Relaxed structures: P4/nmm ThOSe(001) on F-43m InP(110)

3 cells of ThOSe(001) on 2 of InP(110), with [100] along [1-10]; the film is strained by +3.3% and −2.6% in the plane and −0.1% along its normal. The learned potential PET-MAD placed the film on the substrate, for up to three pairs of terminations. DFT then relaxed up to 6 Å on each side of the interface, with the rest of the substrate held and the rest of the film rigid, and the same atoms of each slab alone.

The interface (22 In, 24 O, 22 P, 24 Se and 24 Th atoms), relaxed in r2SCAN+rVV10:
116
Lattice="4.162 0 0 0 11.772 0 0 0 64" pbc="T T F"
P 2.079 4.235 7.303
P 2.079 10.121 7.303
In 4.16 5.468 7.964
In 4.16 11.354 7.964
In 2.084 2.93 9.524
In 2.084 8.816 9.524
P 0.002 1.466 9.623
P 0.002 7.352 9.623
P 2.082 4.383 11.657
In 0.002 5.865 11.717
P 2.082 10.269 11.657
In 0.002 11.752 11.717
P 0 1.472 13.763
In 2.081 2.943 13.763
P 0 7.358 13.763
In 2.081 8.829 13.763
In 0 0 15.845
P 2.081 4.415 15.845
In 0 5.886 15.845
P 2.081 10.3 15.845
P 0 1.472 17.925
In 2.081 2.943 17.925
P 0 7.358 17.925
In 2.081 8.829 17.925
In 0 0 20.006
P 2.081 4.415 20.006
In 0 5.886 20.006
P 2.081 10.3 20.006
P 0 1.472 22.087
In 2.081 2.943 22.087
P 0 7.358 22.087
In 2.081 8.829 22.087
In 4.162 5.739 24.061
P 2.081 10.395 24.134
In 4.162 0.097 24.214
P 2.08 4.28 24.266
P 4.161 7.402 25.938
In 2.08 8.786 26.093
P 4.161 1.47 26.422
In 2.08 2.981 26.555
In 4.161 5.963 27.95
In 4.161 11.222 27.967
P 2.08 9.847 28.368
P 2.08 4.679 28.502
Se 4.161 7.277 30.397
Se 4.161 3.171 30.626
Se 4.161 11.344 30.693
Th 2.08 5.221 31.672
Th 2.079 9.223 31.7
Th 2.079 1.395 31.969
O 2.08 7.247 32.978
O 4.162 9.186 33.037
O 2.08 3.373 33.148
O 4.161 5.305 33.062
O 2.08 11.121 33.118
O 4.161 1.358 33.261
Th 4.161 7.238 34.342
Th 4.161 3.366 34.461
Th 4.161 11.137 34.461
Se 2.08 1.362 35.635
Se 2.08 5.286 35.635
Se 2.08 9.21 35.635
Se 4.161 3.324 37.579
Se 4.161 7.248 37.579
Se 4.161 11.172 37.579
Th 2.081 1.362 38.797
Th 2.081 5.286 38.797
Th 2.081 9.21 38.797
O 0 1.362 40.133
O 2.08 3.324 40.117
O 0 5.286 40.133
O 2.08 7.248 40.117
O 0 9.21 40.133
O 2.08 11.172 40.117
Th 0 3.324 41.452
Th 0 7.248 41.452
Th 0 11.172 41.452
Se 2.08 1.362 42.671
Se 2.08 5.286 42.671
Se 2.08 9.21 42.671
Se 4.161 3.324 44.615
Se 4.161 7.248 44.615
Se 4.161 11.172 44.615
Th 2.081 1.362 45.833
Th 2.081 5.286 45.833
Th 2.081 9.21 45.833
O 0 1.362 47.168
O 2.08 3.324 47.153
O 0 5.286 47.168
O 2.08 7.248 47.153
O 0 9.21 47.168
O 2.08 11.172 47.153
Th 0 3.324 48.488
Th 0 7.248 48.488
Th 0 11.172 48.488
Se 2.08 1.362 49.707
Se 2.08 5.286 49.707
Se 2.08 9.21 49.707
Se 4.161 3.324 51.65
Se 4.161 7.248 51.65
Se 4.161 11.172 51.65
Th 2.082 1.363 52.849
Th 2.082 5.287 52.849
Th 2.082 9.211 52.849
O 0.002 1.36 54.185
O 2.084 3.325 54.158
O 0.002 5.284 54.185
O 2.084 7.249 54.158
O 0.002 9.208 54.185
O 2.084 11.173 54.158
Th 4.16 3.323 55.464
Th 4.16 7.247 55.464
Th 4.16 11.171 55.464
Se 2.076 1.365 56.743
Se 2.076 5.289 56.743
Se 2.076 9.213 56.743

The strained slab of P4/nmm ThOSe(001) alone (24 O, 24 Se and 24 Th atoms), relaxed in r2SCAN+rVV10:
72
Lattice="4.162 0 0 0 11.772 0 0 0 40.32" pbc="T T F"
Se 4.159 3.337 7.005
Se 4.159 7.261 7.006
Se 4.159 11.185 7.005
Th 2.077 1.375 8.309
Th 2.077 5.298 8.309
Th 2.076 9.223 8.309
O 4.16 1.374 9.646
O 2.078 3.337 9.602
O 4.16 5.298 9.646
O 2.078 7.261 9.602
O 4.16 9.222 9.646
O 2.078 11.185 9.602
Th 4.159 3.336 10.944
Th 4.159 7.26 10.944
Th 4.159 11.184 10.944
Se 2.078 1.373 12.152
Se 2.078 5.297 12.152
Se 2.078 9.222 12.152
Se 4.159 3.335 14.096
Se 4.159 7.259 14.096
Se 4.159 11.183 14.096
Th 2.079 1.373 15.315
Th 2.079 5.297 15.315
Th 2.079 9.221 15.315
O 4.16 1.373 16.65
O 2.079 3.335 16.635
O 4.16 5.297 16.65
O 2.079 7.259 16.635
O 4.16 9.221 16.65
O 2.079 11.183 16.635
Th 4.16 3.335 17.97
Th 4.16 7.259 17.97
Th 4.16 11.183 17.97
Se 2.078 1.373 19.188
Se 2.078 5.297 19.188
Se 2.078 9.222 19.188
Se 4.159 3.335 21.132
Se 4.159 7.259 21.132
Se 4.159 11.183 21.132
Th 2.079 1.373 22.351
Th 2.079 5.297 22.351
Th 2.079 9.221 22.351
O 4.16 1.373 23.686
O 2.079 3.335 23.671
O 4.16 5.297 23.686
O 2.079 7.259 23.671
O 4.16 9.221 23.686
O 2.079 11.183 23.671
Th 4.16 3.335 25.006
Th 4.16 7.259 25.006
Th 4.16 11.183 25.006
Se 2.078 1.373 26.224
Se 2.078 5.297 26.224
Se 2.078 9.222 26.224
Se 4.159 3.335 28.168
Se 4.159 7.259 28.168
Se 4.159 11.183 28.168
Th 2.08 1.374 29.366
Th 2.08 5.298 29.366
Th 2.08 9.222 29.366
O 0 1.371 30.702
O 2.082 3.336 30.675
O 0 5.295 30.702
O 2.082 7.26 30.675
O 0 9.219 30.702
O 2.082 11.184 30.675
Th 4.158 3.334 31.982
Th 4.158 7.258 31.982
Th 4.158 11.182 31.982
Se 2.074 1.376 33.26
Se 2.074 5.3 33.26
Se 2.074 9.224 33.26
